Relaxed structures: amorphous Si0.8Sc0.2O1.63N0.18 on 4H-SiC

The learned potential PET-MAD made the insulator by melting and quenching. DFT then relaxed each cell, the stacks only partly.

A periodic stack with two interfaces, and hydrogen caps where the channel is cut (C120H24N8O74Sc8Si151), relaxed in r2SCAN:
385
Lattice="9.2284 5.328 0 -9.2284 5.328 0 0 0 45.2051" pbc="T T T"
Si 1.504 2.63 0.019
Si -1.53 2.653 0.015
Si -0.008 5.317 0.075
Si 3.016 5.33 0.093
Si 9.153 5.34 0.066
Si 1.52 7.936 0.055
C 1.497 9.753 0.549
C -4.632 4.436 0.56
C -1.558 4.429 0.615
C 7.631 4.445 0.618
C -6.174 7.067 0.571
C -3.094 7.126 0.559
C 6.145 7.087 0.578
C -0.018 1.767 0.695
C 1.508 4.399 0.677
C 4.561 4.434 0.679
C -0.036 7.098 0.665
C 3.072 7.106 0.687
Si -0.003 1.776 2.547
Si -4.62 4.441 2.485
Si -1.541 4.437 2.515
Si 1.535 4.427 2.541
Si 4.606 4.44 2.538
Si 7.676 4.44 2.512
Si -6.154 7.094 2.493
Si -3.077 7.111 2.485
Si -0.01 7.105 2.528
Si 3.079 7.104 2.541
Si 6.153 7.097 2.499
Si 1.534 9.765 2.494
C -1.538 0.888 3.142
C 1.538 0.888 3.142
C -6.152 3.552 3.142
C -3.076 3.552 3.142
C 0 3.552 3.142
C 3.076 3.552 3.142
C 6.152 3.552 3.142
C -4.614 6.216 3.142
C -1.538 6.216 3.142
C 1.538 6.216 3.142
C 4.614 6.216 3.142
C 0 8.88 3.142
Si -1.538 0.888 5.036
Si 1.538 0.888 5.036
Si -6.152 3.552 5.036
Si -3.076 3.552 5.036
Si 0 3.552 5.036
Si 3.076 3.552 5.036
Si 6.152 3.552 5.036
Si -4.614 6.216 5.036
Si -1.538 6.216 5.036
Si 1.538 6.216 5.036
Si 4.614 6.216 5.036
Si 0 8.88 5.036
C -3.076 1.776 5.666
C 0 1.776 5.666
C 3.076 1.776 5.666
C -7.69 4.44 5.666
C -4.614 4.44 5.666
C -1.538 4.44 5.666
C 1.538 4.44 5.666
C 4.614 4.44 5.666
C 7.69 4.44 5.666
C -3.076 7.104 5.666
C 0 7.104 5.666
C 3.076 7.104 5.666
Si -3.076 1.776 7.554
Si 0 1.776 7.554
Si 3.076 1.776 7.554
Si -7.69 4.44 7.554
Si -4.614 4.44 7.554
Si -1.538 4.44 7.554
Si 1.538 4.44 7.554
Si 4.614 4.44 7.554
Si 7.69 4.44 7.554
Si -3.076 7.104 7.554
Si 0 7.104 7.554
Si 3.076 7.104 7.554
C 0 0 8.178
C -4.614 2.664 8.178
C -1.538 2.664 8.178
C 1.538 2.664 8.178
C 4.614 2.664 8.178
C -6.152 5.328 8.178
C -3.076 5.328 8.178
C 0 5.328 8.178
C 3.076 5.328 8.178
C 6.152 5.328 8.178
C -1.538 7.992 8.178
C 1.538 7.992 8.178
Si 0 0 10.071
Si -4.614 2.664 10.071
Si -1.538 2.664 10.071
Si 1.538 2.664 10.071
Si 4.614 2.664 10.071
Si -6.152 5.328 10.071
Si -3.076 5.328 10.071
Si 0 5.328 10.071
Si 3.076 5.328 10.071
Si 6.152 5.328 10.071
Si -1.538 7.992 10.071
Si 1.538 7.992 10.071
C -3.076 1.776 10.702
C 0 1.776 10.702
C 3.076 1.776 10.702
C -7.69 4.44 10.702
C -4.614 4.44 10.702
C -1.538 4.44 10.702
C 1.538 4.44 10.702
C 4.614 4.44 10.702
C 7.69 4.44 10.702
C -3.076 7.104 10.702
C 0 7.104 10.702
C 3.076 7.104 10.702
H -3.076 1.776 11.772
H 0 1.776 11.772
H 3.076 1.776 11.772
H -7.69 4.44 11.772
H -4.614 4.44 11.772
H -1.538 4.44 11.772
H 1.538 4.44 11.772
H 4.614 4.44 11.772
H 7.69 4.44 11.772
H -3.076 7.104 11.772
H 0 7.104 11.772
H 3.076 7.104 11.772
H -3.076 1.776 15.632
H 0 1.776 15.632
H 3.076 1.776 15.632
H -7.69 4.44 15.632
H -4.614 4.44 15.632
H -1.538 4.44 15.632
H 1.538 4.44 15.632
H 4.614 4.44 15.632
H 7.69 4.44 15.632
H -3.076 7.104 15.632
H 0 7.104 15.632
H 3.076 7.104 15.632
C -3.076 1.776 16.702
C 0 1.776 16.702
C 3.076 1.776 16.702
C -7.69 4.44 16.702
C -4.614 4.44 16.702
C -1.538 4.44 16.702
C 1.538 4.44 16.702
C 4.614 4.44 16.702
C 7.69 4.44 16.702
C -3.076 7.104 16.702
C 0 7.104 16.702
C 3.076 7.104 16.702
Si 0 0 17.333
Si -4.614 2.664 17.333
Si -1.538 2.664 17.333
Si 1.538 2.664 17.333
Si 4.614 2.664 17.333
Si -6.152 5.328 17.333
Si -3.076 5.328 17.333
Si 0 5.328 17.333
Si 3.076 5.328 17.333
Si 6.152 5.328 17.333
Si -1.538 7.992 17.333
Si 1.538 7.992 17.333
C 0 0 19.227
C -4.614 2.664 19.227
C -1.538 2.664 19.227
C 1.538 2.664 19.227
C 4.614 2.664 19.227
C -6.152 5.328 19.227
C -3.076 5.328 19.227
C 0 5.328 19.227
C 3.076 5.328 19.227
C 6.152 5.328 19.227
C -1.538 7.992 19.227
C 1.538 7.992 19.227
Si -3.076 1.776 19.85
Si 0 1.776 19.85
Si 3.076 1.776 19.85
Si -7.69 4.44 19.85
Si -4.614 4.44 19.85
Si -1.538 4.44 19.85
Si 1.538 4.44 19.85
Si 4.614 4.44 19.85
Si 7.69 4.44 19.85
Si -3.076 7.104 19.85
Si 0 7.104 19.85
Si 3.076 7.104 19.85
C -3.076 1.776 21.738
C 0 1.776 21.738
C 3.076 1.776 21.738
C -7.69 4.44 21.738
C -4.614 4.44 21.738
C -1.538 4.44 21.738
C 1.538 4.44 21.738
C 4.614 4.44 21.738
C 7.69 4.44 21.738
C -3.076 7.104 21.738
C 0 7.104 21.738
C 3.076 7.104 21.738
Si -1.538 0.888 22.369
Si 1.538 0.888 22.369
Si -6.152 3.552 22.369
Si -3.076 3.552 22.369
Si 0 3.552 22.369
Si 3.076 3.552 22.369
Si 6.152 3.552 22.369
Si -4.614 6.216 22.369
Si -1.538 6.216 22.369
Si 1.538 6.216 22.369
Si 4.614 6.216 22.369
Si 0 8.88 22.369
C -1.538 0.888 24.262
C 1.538 0.888 24.262
C -6.152 3.552 24.262
C -3.076 3.552 24.262
C 0 3.552 24.262
C 3.076 3.552 24.262
C 6.152 3.552 24.262
C -4.614 6.216 24.262
C -1.538 6.216 24.262
C 1.538 6.216 24.262
C 4.614 6.216 24.262
C 0 8.88 24.262
Si -3.073 1.775 24.903
Si 0.012 1.768 24.931
Si 3.071 1.78 24.924
Si -4.604 4.439 24.873
Si -1.522 4.443 24.869
Si 1.533 4.442 24.905
Si 4.62 4.442 24.935
Si 7.679 4.445 24.891
Si -7.678 4.452 24.851
Si -3.078 7.097 24.884
Si 0.006 7.104 24.875
Si 3.086 7.099 24.875
C -1.473 4.447 26.734
C -7.626 4.47 26.687
C 3.117 7.1 26.741
C -3.047 1.794 26.816
C 3.083 1.79 26.843
C -4.559 4.436 26.753
C 1.533 4.46 26.787
C 7.67 4.453 26.776
C -3.06 7.079 26.761
C 0.031 7.141 26.759
C 0.034 1.741 26.87
C 4.637 4.454 26.872
Si -3 5.29 27.343
Si -1.537 8.001 27.326
Si 1.603 8.036 27.277
Si -4.598 2.666 27.38
Si -1.488 2.682 27.389
Si -6.091 5.322 27.359
Si 3.061 5.345 27.436
Si 0.022 5.389 27.418
Si 0.041 10.559 27.39
Si 1.552 2.708 27.531
Si 6.18 5.366 27.485
Si -4.584 7.978 27.466
O 1.765 8.188 28.87
O 0.079 10.017 28.904
O -1.453 2.914 29.014
O -5.883 5.127 29.009
O -2.797 5.118 29.029
O 2.865 5.423 29.038
O -1.593 7.875 28.952
O -4.632 2.737 29.053
O 1.523 2.975 29.135
O 6.279 5.565 29.148
O -4.491 7.831 29.063
N -0.184 5.506 29.255
Si -1.422 4.317 29.839
Si -5.339 3.875 29.974
Si 1.104 9.236 30.005
Si -0.798 7.026 30.062
Sc 1.678 4.588 30.274
Sc -3.857 6.509 30.335
Si 5.937 6.08 30.639
O 0.264 8.002 30.797
O -8.141 5.33 30.863
O -4.368 4.595 31.039
O 2.639 8.848 30.954
O -1.947 6.556 31.101
O 4.659 5.283 31.168
N -0.99 4.05 31.446
N -2.671 1.78 31.696
O -4.941 6.904 31.949
O 2.279 5.972 32.005
O -1.077 9.906 32.222
Si -1.325 2.587 32.348
Si -8.888 5.427 32.282
O 0.032 1.658 32.507
Si 3.701 5.363 32.524
Sc -5.709 4.964 32.655
O 3.394 3.792 32.812
Sc 1.686 7.814 33.02
Si 4.505 2.664 33.123
Sc -1.479 5.514 33.076
O -7.769 4.685 33.23
O -3.183 8.56 33.219
O -0.697 7.467 33.263
Si -1.553 8.823 33.354
O -5.48 3.262 33.468
O 4.464 5.947 33.788
N -1.785 3.008 33.937
O -3.396 5.467 33.909
Sc -3.848 2.324 34.13
O -5.184 7.184 34.458
N -0.193 5.062 34.65
O 1.623 7.089 34.742
O -1.088 9.62 34.69
Si -4.048 6.227 35.173
Si -1.055 3.768 35.29
Si 0.797 6.033 35.641
O -3.013 7.189 35.961
O -2.459 3.948 36.213
O -4.909 5.279 36.166
O 5.278 7.102 36.241
Si -0.987 10.003 36.232
O -0.469 0.823 36.548
O -0.051 3.234 36.511
O 6.716 4.479 36.728
O -0.266 6.629 36.793
O 4.394 3.494 36.989
Sc 4.006 5.434 37.002
N 1.952 5.617 36.971
Si -3.305 8.404 36.996
O 0.078 9.133 37.056
Si -3.152 2.843 37.185
Si -0.418 2.079 37.559
Si -5.19 4.84 37.686
O -6.75 4.523 37.863
Si 0.8 6.338 37.989
O -1.95 2.243 38.13
O -4.265 3.585 38.112
Si 1.073 9.22 38.298
O -2.533 7.943 38.373
O -4.828 6.053 38.691
O 0.658 1.98 38.815
O 1.259 7.707 38.821
O 4.605 5.517 38.894
O -0.03 5.604 39.216
O 0.442 10.192 39.478
Si -2.651 8.292 39.902
Si 0.988 0.977 40.059
Si -4.989 6.439 40.239
Si 5.081 5.344 40.369
O -4.113 7.807 40.366
O 6.6 4.523 40.484
Si -0.348 6.272 40.629
O -1.218 7.752 40.612
N -6.626 6.106 40.753
O 5.15 6.717 41.175
O -4.114 5.608 41.302
O 0.019 1.462 41.353
O 4.138 4.478 41.383
O -1.405 5.371 41.411
O -5.695 3.509 41.453
O 1.053 6.362 41.457
O -2.992 3.45 41.812
Si -6.642 4.748 41.934
O 1.079 9.539 41.905
Si -4.396 2.706 41.993
Si -2.822 5.012 42.032
Sc -0.796 9.391 42.077
Si -0.031 1.783 42.94
Si 4.305 4.466 42.968
Si 1.496 6.14 42.992
O 5.743 5.143 43.547
O -6.214 5.235 43.452
N 2.931 5.317 43.547
O -1.356 8.224 43.533
O -0.281 0.26 43.609
O 1.315 2.442 43.572
O -1.285 2.601 43.576
O 4.401 2.94 43.571
O -2.944 5.418 43.58
O 4.58 7.845 43.582
O 0.218 5.367 43.665
O 1.582 7.629 43.658
Si -6.182 5.295 45.093
Si -1.526 8.017 45.139
Si 4.564 2.679 45.194
Si -3.077 5.341 45.188
Si 6.064 5.296 45.184
Si 4.596 7.965 45.194

A periodic stack with two interfaces, and hydrogen caps where the channel is cut (C120H24N8O74Sc8Si151), relaxed in r2SCAN:
385
Lattice="9.2284 5.328 0 -9.2284 5.328 0 0 0 46.2672" pbc="T T T"
Si 3.127 5.294 0.008
Si 0.055 0.05 0.119
Si -1.5 2.603 0.085
Si 6.164 5.279 0.062
Si -6.127 5.366 0.095
C -2.975 7.065 0.405
C -4.57 4.436 0.567
C -1.509 4.42 0.572
C 1.538 4.466 0.564
C 0.069 7.146 0.628
C 3.107 7.082 0.594
C -1.496 9.791 0.648
C 0.051 1.803 0.679
C 3.097 1.808 0.653
C 4.637 4.383 0.681
C -7.643 4.467 0.696
C 6.177 7.062 0.678
Si -3.051 7.086 2.439
Si 0.011 1.782 2.543
Si 3.077 1.788 2.524
Si -7.681 4.44 2.543
Si -4.596 4.441 2.483
Si -1.542 4.443 2.485
Si 1.535 4.447 2.49
Si 4.615 4.426 2.532
Si 0.015 7.115 2.499
Si 3.077 7.1 2.495
Si 6.152 7.092 2.532
Si -1.533 9.765 2.523
C -1.538 0.888 3.142
C 1.538 0.888 3.142
C -6.152 3.552 3.142
C -3.076 3.552 3.142
C 0 3.552 3.142
C 3.076 3.552 3.142
C 6.152 3.552 3.142
C -4.614 6.216 3.142
C -1.538 6.216 3.142
C 1.538 6.216 3.142
C 4.614 6.216 3.142
C 0 8.88 3.142
Si -1.538 0.888 5.036
Si 1.538 0.888 5.036
Si -6.152 3.552 5.036
Si -3.076 3.552 5.036
Si 0 3.552 5.036
Si 3.076 3.552 5.036
Si 6.152 3.552 5.036
Si -4.614 6.216 5.036
Si -1.538 6.216 5.036
Si 1.538 6.216 5.036
Si 4.614 6.216 5.036
Si 0 8.88 5.036
C -3.076 1.776 5.666
C 0 1.776 5.666
C 3.076 1.776 5.666
C -7.69 4.44 5.666
C -4.614 4.44 5.666
C -1.538 4.44 5.666
C 1.538 4.44 5.666
C 4.614 4.44 5.666
C 7.69 4.44 5.666
C -3.076 7.104 5.666
C 0 7.104 5.666
C 3.076 7.104 5.666
Si -3.076 1.776 7.554
Si 0 1.776 7.554
Si 3.076 1.776 7.554
Si -7.69 4.44 7.554
Si -4.614 4.44 7.554
Si -1.538 4.44 7.554
Si 1.538 4.44 7.554
Si 4.614 4.44 7.554
Si 7.69 4.44 7.554
Si -3.076 7.104 7.554
Si 0 7.104 7.554
Si 3.076 7.104 7.554
C 0 0 8.178
C -4.614 2.664 8.178
C -1.538 2.664 8.178
C 1.538 2.664 8.178
C 4.614 2.664 8.178
C -6.152 5.328 8.178
C -3.076 5.328 8.178
C 0 5.328 8.178
C 3.076 5.328 8.178
C 6.152 5.328 8.178
C -1.538 7.992 8.178
C 1.538 7.992 8.178
Si 0 0 10.071
Si -4.614 2.664 10.071
Si -1.538 2.664 10.071
Si 1.538 2.664 10.071
Si 4.614 2.664 10.071
Si -6.152 5.328 10.071
Si -3.076 5.328 10.071
Si 0 5.328 10.071
Si 3.076 5.328 10.071
Si 6.152 5.328 10.071
Si -1.538 7.992 10.071
Si 1.538 7.992 10.071
C -3.076 1.776 10.702
C 0 1.776 10.702
C 3.076 1.776 10.702
C -7.69 4.44 10.702
C -4.614 4.44 10.702
C -1.538 4.44 10.702
C 1.538 4.44 10.702
C 4.614 4.44 10.702
C 7.69 4.44 10.702
C -3.076 7.104 10.702
C 0 7.104 10.702
C 3.076 7.104 10.702
H -3.076 1.776 11.772
H 0 1.776 11.772
H 3.076 1.776 11.772
H -7.69 4.44 11.772
H -4.614 4.44 11.772
H -1.538 4.44 11.772
H 1.538 4.44 11.772
H 4.614 4.44 11.772
H 7.69 4.44 11.772
H -3.076 7.104 11.772
H 0 7.104 11.772
H 3.076 7.104 11.772
H -3.076 1.776 15.632
H 0 1.776 15.632
H 3.076 1.776 15.632
H -7.69 4.44 15.632
H -4.614 4.44 15.632
H -1.538 4.44 15.632
H 1.538 4.44 15.632
H 4.614 4.44 15.632
H 7.69 4.44 15.632
H -3.076 7.104 15.632
H 0 7.104 15.632
H 3.076 7.104 15.632
C -3.076 1.776 16.702
C 0 1.776 16.702
C 3.076 1.776 16.702
C -7.69 4.44 16.702
C -4.614 4.44 16.702
C -1.538 4.44 16.702
C 1.538 4.44 16.702
C 4.614 4.44 16.702
C 7.69 4.44 16.702
C -3.076 7.104 16.702
C 0 7.104 16.702
C 3.076 7.104 16.702
Si 0 0 17.333
Si -4.614 2.664 17.333
Si -1.538 2.664 17.333
Si 1.538 2.664 17.333
Si 4.614 2.664 17.333
Si -6.152 5.328 17.333
Si -3.076 5.328 17.333
Si 0 5.328 17.333
Si 3.076 5.328 17.333
Si 6.152 5.328 17.333
Si -1.538 7.992 17.333
Si 1.538 7.992 17.333
C 0 0 19.227
C -4.614 2.664 19.227
C -1.538 2.664 19.227
C 1.538 2.664 19.227
C 4.614 2.664 19.227
C -6.152 5.328 19.227
C -3.076 5.328 19.227
C 0 5.328 19.227
C 3.076 5.328 19.227
C 6.152 5.328 19.227
C -1.538 7.992 19.227
C 1.538 7.992 19.227
Si -3.076 1.776 19.85
Si 0 1.776 19.85
Si 3.076 1.776 19.85
Si -7.69 4.44 19.85
Si -4.614 4.44 19.85
Si -1.538 4.44 19.85
Si 1.538 4.44 19.85
Si 4.614 4.44 19.85
Si 7.69 4.44 19.85
Si -3.076 7.104 19.85
Si 0 7.104 19.85
Si 3.076 7.104 19.85
C -3.076 1.776 21.738
C 0 1.776 21.738
C 3.076 1.776 21.738
C -7.69 4.44 21.738
C -4.614 4.44 21.738
C -1.538 4.44 21.738
C 1.538 4.44 21.738
C 4.614 4.44 21.738
C 7.69 4.44 21.738
C -3.076 7.104 21.738
C 0 7.104 21.738
C 3.076 7.104 21.738
Si -1.538 0.888 22.369
Si 1.538 0.888 22.369
Si -6.152 3.552 22.369
Si -3.076 3.552 22.369
Si 0 3.552 22.369
Si 3.076 3.552 22.369
Si 6.152 3.552 22.369
Si -4.614 6.216 22.369
Si -1.538 6.216 22.369
Si 1.538 6.216 22.369
Si 4.614 6.216 22.369
Si 0 8.88 22.369
C -1.538 0.888 24.262
C 1.538 0.888 24.262
C -6.152 3.552 24.262
C -3.076 3.552 24.262
C 0 3.552 24.262
C 3.076 3.552 24.262
C 6.152 3.552 24.262
C -4.614 6.216 24.262
C -1.538 6.216 24.262
C 1.538 6.216 24.262
C 4.614 6.216 24.262
C 0 8.88 24.262
Si 0 1.779 24.876
Si 3.064 1.775 24.863
Si -4.612 4.441 24.861
Si -1.546 4.436 24.901
Si 1.531 4.435 24.884
Si 4.608 4.449 24.901
Si -3.083 7.1 24.907
Si -0.021 7.114 24.891
Si 3.076 7.102 24.884
Si 6.15 7.097 24.926
Si -1.542 9.762 24.911
Si 1.527 9.764 24.886
C -0.022 1.785 26.726
C 3.021 1.77 26.711
C -4.642 4.434 26.707
C -1.582 4.434 26.823
C 1.495 4.443 26.775
C 7.666 4.432 26.832
C 4.577 4.461 26.814
C -3.129 7.1 26.818
C -0.077 7.126 26.797
C 3.048 7.101 26.783
C 1.492 9.755 26.792
C 6.125 7.09 26.884
Si -6.186 5.335 27.296
Si -0.058 5.337 27.346
Si -0.023 0.036 27.396
Si -1.531 2.647 27.441
Si 1.515 2.65 27.433
Si -4.658 2.689 27.404
Si 4.517 2.653 27.369
Si -3.146 5.311 27.443
Si 3.013 5.33 27.379
Si 1.495 7.981 27.376
Si 6.135 5.294 27.492
Si -1.639 8.002 27.488
O 4.279 2.748 28.944
O -6.068 5.256 28.912
O -0.011 0.272 29.016
O -4.769 2.927 29.032
O -0.027 5.537 29.03
O 1.484 7.723 29.011
O -1.29 2.561 29.068
O 6.224 5.084 29.134
O 2.705 5.355 29.104
N 1.462 2.622 29.152
N -3.307 5.202 29.173
O -1.896 7.999 29.225
Si -4.801 4.479 29.596
Si 0.06 1.797 29.667
Si 1.368 6.247 29.661
Si 6.582 3.905 30.221
Sc 3.093 3.472 30.269
Sc -1.935 5.943 30.45
O 5.265 3.517 31.07
O -5.26 4.548 31.131
O 1.152 6.167 31.199
O -0.025 1.66 31.275
O -1.478 9.559 31.312
O 1.139 9.563 31.403
O 1.708 3.51 32.009
O -1.431 4.614 31.996
Si -6.655 4.753 31.952
O -3.028 6.49 32.104
O -6.863 6.355 32.252
Si -0.202 9.403 32.321
Si 1.083 2.057 32.406
Sc 0.656 5.171 32.815
O -0.211 7.9 32.986
Si -2.474 5.288 33.089
Sc 5.149 2.975 33.164
O -6.353 3.803 33.194
O 4.21 4.691 33.26
O -0.14 10.394 33.601
O 0.36 2.169 33.858
O 1.958 5.92 33.934
Si -5.09 3.478 34.138
N -3.7 4.558 34.053
O -1.344 5.938 34.133
Si 3.54 5.761 34.233
O 4.333 7.231 34.155
O -2.458 8.451 34.193
Si -1.139 7.583 34.306
O -4.916 6.987 34.47
Si -0.152 0.881 34.816
Si -4.577 5.64 35.199
O 7.519 6.264 35.37
O -5.639 4.351 35.462
O -0.45 7.791 35.744
O 3.685 5.287 35.761
O 0.813 0.744 36.086
O -4.298 5.769 36.82
Si 7.174 5.895 36.952
Si 4.066 5.98 37.156
O 4.076 7.582 37.176
Si -1.133 8.216 37.157
O -2.645 7.691 37.294
O -1.17 9.835 37.27
O 5.648 5.574 37.354
Sc -5.616 4.016 37.586
O -1.213 1.544 37.898
O 1.687 9.478 38.002
Sc 0.461 0.579 38.116
O 2.84 5.49 38.128
Si -3.556 6.617 38.068
O -0.207 7.656 38.34
O -2.595 5.468 38.716
O -4.662 7.133 39.096
Si 0.911 8.544 39.125
O -4.875 4.425 39.457
Si 2.17 5.867 39.559
O 2.004 7.496 39.684
Si -3.269 4.486 39.825
O -2.472 3.111 39.905
O 0.153 9.668 39.985
O 0.729 5.263 40.061
O -7.591 6.211 40.188
O 3.193 5.207 40.584
Sc -5.635 6.231 40.613
O 5.56 6.238 40.578
O -1.111 0.94 40.755
Si -2.414 1.851 40.939
Si 0.363 0.342 41.233
O -3.339 5.298 41.23
Si 4.287 5.907 41.523
Si 0.374 5.197 41.659
O -1.093 4.593 41.97
O 3.662 7.244 42.119
O 0.425 6.685 42.347
O 0.498 1.609 42.373
O -2.711 2.509 42.413
O 1.354 4.198 42.437
O 0.622 9.779 42.4
O 2.962 2.238 42.486
O 4.751 4.681 42.485
O -5.339 5.391 42.511
Si -2.439 5.287 42.602
O -2.074 6.815 42.891
Si 1.447 2.704 42.987
Sc -5.858 3.382 43.33
Si -5.483 6.629 43.612
Si -0.605 6.897 43.612
Si -2.929 2.94 43.961
Si 4.66 4.328 44.031
Si 0.413 9.381 43.972
N -2.936 4.702 44.157
N -4.682 7.941 44.464
N -0.881 8.333 44.475
N 1.729 8.417 44.53
O 1.492 2.682 44.61
O -0.223 5.657 44.629
N 4.797 7.853 44.578
O -1.592 2.435 44.732
O 5.998 4.987 44.719
O 3.334 5.077 44.66
O -6.085 5.587 44.726
O 0.151 0.106 44.767
Si -3.012 5.213 46.01
Si 1.549 2.686 46.248
Si -0.003 5.397 46.247
Si -4.573 7.938 46.237
Si -1.384 8.083 46.159
Si 1.628 8.054 46.215
Si 4.654 7.94 46.255
